Relaxed surfaces of Pb2Pd2O7 (Fd-3m)

Miller indices refer to the conventional cell with roughly a = 10.3 Å. A slab's termination, or an adsorbate's site, needn't be the most stable one. Unless it was free, the lattice is the bulk crystal's, which may come from another functional.

A (111) slab (28 O, 8 Pb and 8 Pd atoms), relaxed in RPBE with the first 18 atoms held:
44
Lattice="7.4566 0 0 -3.7283 6.4576 0 0 0 25.0745" pbc="T T F"
O 4.061 0.192 10.797
O 7.124 0.192 10.797
O 5.592 2.845 10.797
Pd 0 2.153 11.286
Pd 3.728 2.153 11.286
Pb -1.864 5.381 11.286
Pd 1.864 5.381 11.286
O 1.864 1.46 11.776
O 0.332 4.113 11.776
O 3.396 4.113 11.776
O -0.332 1.961 13.298
O 4.061 1.961 13.298
O 1.864 5.765 13.298
O -1.864 5.381 13.57
Pb 1.864 1.076 14.331
Pd 5.592 1.076 14.331
Pb 0 4.305 14.331
Pb 3.728 4.305 14.331
O 1.864 1.397 7.367
O 0.278 4.145 7.367
O 3.451 4.145 7.367
O 5.592 1.076 7.491
Pb 3.731 0.001 8.165
Pb 7.454 0.001 8.165
Pb 5.592 3.226 8.165
Pd 1.864 3.229 8.345
O -1.864 5.381 9.034
O 0.293 2.322 9.314
O 3.435 2.322 9.314
O 1.864 5.043 9.314
O 1.864 3.229 15.165
O 4.06 0.191 15.27
O 7.125 0.191 15.27
O 5.592 2.846 15.27
O 1.864 0.707 16.898
O -0.32 4.49 16.898
O 4.048 4.49 16.898
Pd 3.792 0.037 17.274
Pd 7.393 0.037 17.274
Pd 5.592 3.155 17.274
Pb 1.864 3.229 17.658
O -0.404 1.92 17.865
O 4.132 1.92 17.865
O 1.864 5.847 17.865

A (111) slab with O added as an adsorbate (29 O, 8 Pb and 8 Pd atoms), relaxed in RPBE with the first 32 atoms held:
45
Lattice="7.4566 0 0 -3.7283 6.4576 0 0 0 25.0745" pbc="T T F"
O -0.404 1.92 5.959
O 4.132 1.92 5.959
O 1.864 5.847 5.959
Pb 1.864 3.229 6.167
Pd 3.792 0.037 6.55
Pd 7.393 0.037 6.55
Pd 5.592 3.155 6.55
O 1.864 0.707 6.927
O -0.32 4.49 6.927
O 4.048 4.49 6.927
O 4.06 0.191 8.554
O 7.125 0.191 8.554
O 5.592 2.846 8.554
O 1.864 3.229 8.66
Pb 1.864 1.076 9.494
Pd 5.592 1.076 9.494
Pb 0 4.305 9.494
Pb 3.728 4.305 9.494
O -1.864 5.381 10.255
O -0.332 1.961 10.526
O 4.061 1.961 10.526
O 1.864 5.765 10.526
O 1.864 1.46 12.048
O 0.332 4.113 12.048
O 3.396 4.113 12.048
Pd 0 2.153 12.538
Pd 3.728 2.153 12.538
Pb -1.864 5.381 12.538
Pd 1.864 5.381 12.538
O 4.061 0.192 13.028
O 7.124 0.192 13.028
O 5.592 2.845 13.028
O 0.264 2.328 14.46
O 3.45 2.376 14.545
O 1.935 5.017 14.565
O -2.009 5.281 14.859
Pb -1.771 3.172 15.467
Pd 1.781 3.164 15.498
Pb 0.019 0.177 15.587
Pb 0.017 6.405 15.84
O 5.667 1.223 16.36
O 0.17 3.984 16.444
O 1.72 1.378 16.451
O 3.295 3.795 16.81
O 3.206 5.062 17.224

A (111) slab with O added as an adsorbate (29 O, 8 Pb and 8 Pd atoms), relaxed in RPBE with the first 30 atoms held:
45
Lattice="7.4566 0 0 -3.7283 6.4576 0 0 0 25.0745" pbc="T T F"
O 1.864 1.397 6.117
O 0.278 4.145 6.117
O 3.451 4.145 6.117
O 5.592 1.076 6.241
Pb 3.731 0.001 6.915
Pb 7.454 0.001 6.915
Pb 5.592 3.226 6.915
Pd 1.864 3.229 7.095
O -1.864 5.381 7.784
O 0.293 2.322 8.064
O 3.435 2.322 8.064
O 1.864 5.043 8.064
O 4.061 0.192 9.547
O 7.124 0.192 9.547
O 5.592 2.845 9.547
Pd 0 2.153 10.036
Pd 3.728 2.153 10.036
Pb -1.864 5.381 10.036
Pd 1.864 5.381 10.036
O 1.864 1.46 10.526
O 0.332 4.113 10.526
O 3.396 4.113 10.526
O -0.332 1.961 12.048
O 4.061 1.961 12.048
O 1.864 5.765 12.048
O -1.864 5.381 12.32
Pb 1.864 1.076 13.081
Pd 5.592 1.076 13.081
Pb 0 4.305 13.081
Pb 3.728 4.305 13.081
O 1.861 3.194 13.935
O 7.17 0.191 13.986
O 5.581 2.862 14.013
O 4.089 0.18 14.058
O 1.756 0.687 15.636
O 3.954 4.47 15.558
O -0.422 4.52 15.747
Pd 7.298 0.001 15.976
Pd 5.482 3.163 15.991
Pd 3.621 0.04 16.126
O -0.49 1.926 16.489
Pb 1.751 3.012 16.451
O 4.032 1.918 16.659
O 1.827 5.739 16.768
O 2.666 6.015 17.831

A (111) slab with Cl added as an adsorbate (1 Cl, 28 O, 8 Pb and 8 Pd atoms), relaxed in RPBE with the first 32 atoms held:
45
Lattice="7.4566 0 0 -3.7283 6.4576 0 0 0 25.0745" pbc="T T F"
O -0.404 1.92 5.959
O 4.132 1.92 5.959
O 1.864 5.847 5.959
Pb 1.864 3.229 6.167
Pd 3.792 0.037 6.55
Pd 7.393 0.037 6.55
Pd 5.592 3.155 6.55
O 1.864 0.707 6.927
O -0.32 4.49 6.927
O 4.048 4.49 6.927
O 4.06 0.191 8.554
O 7.125 0.191 8.554
O 5.592 2.846 8.554
O 1.864 3.229 8.66
Pb 1.864 1.076 9.494
Pd 5.592 1.076 9.494
Pb 0 4.305 9.494
Pb 3.728 4.305 9.494
O -1.864 5.381 10.255
O -0.332 1.961 10.526
O 4.061 1.961 10.526
O 1.864 5.765 10.526
O 1.864 1.46 12.048
O 0.332 4.113 12.048
O 3.396 4.113 12.048
Pd 0 2.153 12.538
Pd 3.728 2.153 12.538
Pb -1.864 5.381 12.538
Pd 1.864 5.381 12.538
O 4.061 0.192 13.028
O 7.124 0.192 13.028
O 5.592 2.845 13.028
O 0.293 2.322 14.52
O 3.422 2.336 14.523
O 1.87 5.024 14.523
O -1.79 5.424 14.761
Pb 3.798 0.04 15.508
Pd 1.81 3.197 15.507
Pb 0.075 0.133 15.739
Pb -1.711 3.228 15.739
O 5.502 1.024 16.397
O 1.917 1.439 16.503
O 0.34 4.169 16.503
O 3.28 4.046 16.742
Cl 3.032 3.903 18.408

A (111) slab with Cl added as an adsorbate (1 Cl, 28 O, 8 Pb and 8 Pd atoms), relaxed in RPBE with the first 30 atoms held:
45
Lattice="7.4566 0 0 -3.7283 6.4576 0 0 0 25.0745" pbc="T T F"
O 1.864 1.397 6.117
O 0.278 4.145 6.117
O 3.451 4.145 6.117
O 5.592 1.076 6.241
Pb 3.731 0.001 6.915
Pb 7.454 0.001 6.915
Pb 5.592 3.226 6.915
Pd 1.864 3.229 7.095
O -1.864 5.381 7.784
O 0.293 2.322 8.064
O 3.435 2.322 8.064
O 1.864 5.043 8.064
O 4.061 0.192 9.547
O 7.124 0.192 9.547
O 5.592 2.845 9.547
Pd 0 2.153 10.036
Pd 3.728 2.153 10.036
Pb -1.864 5.381 10.036
Pd 1.864 5.381 10.036
O 1.864 1.46 10.526
O 0.332 4.113 10.526
O 3.396 4.113 10.526
O -0.332 1.961 12.048
O 4.061 1.961 12.048
O 1.864 5.765 12.048
O -1.864 5.381 12.32
Pb 1.864 1.076 13.081
Pd 5.592 1.076 13.081
Pb 0 4.305 13.081
Pb 3.728 4.305 13.081
O 1.878 3.221 13.853
O 4.048 0.185 13.988
O 7.114 0.198 14.032
O 5.592 2.859 13.988
O 1.881 0.707 15.492
O 4.057 4.475 15.492
O -0.307 4.482 15.571
Pd 3.807 0.039 15.94
Pd 5.598 3.141 15.94
Pd 7.442 0.008 16.002
O 4.136 1.917 16.513
O -0.369 1.951 16.493
Pb 1.852 3.236 16.494
O 1.854 5.802 16.493
Cl -3.009 6.043 18.185
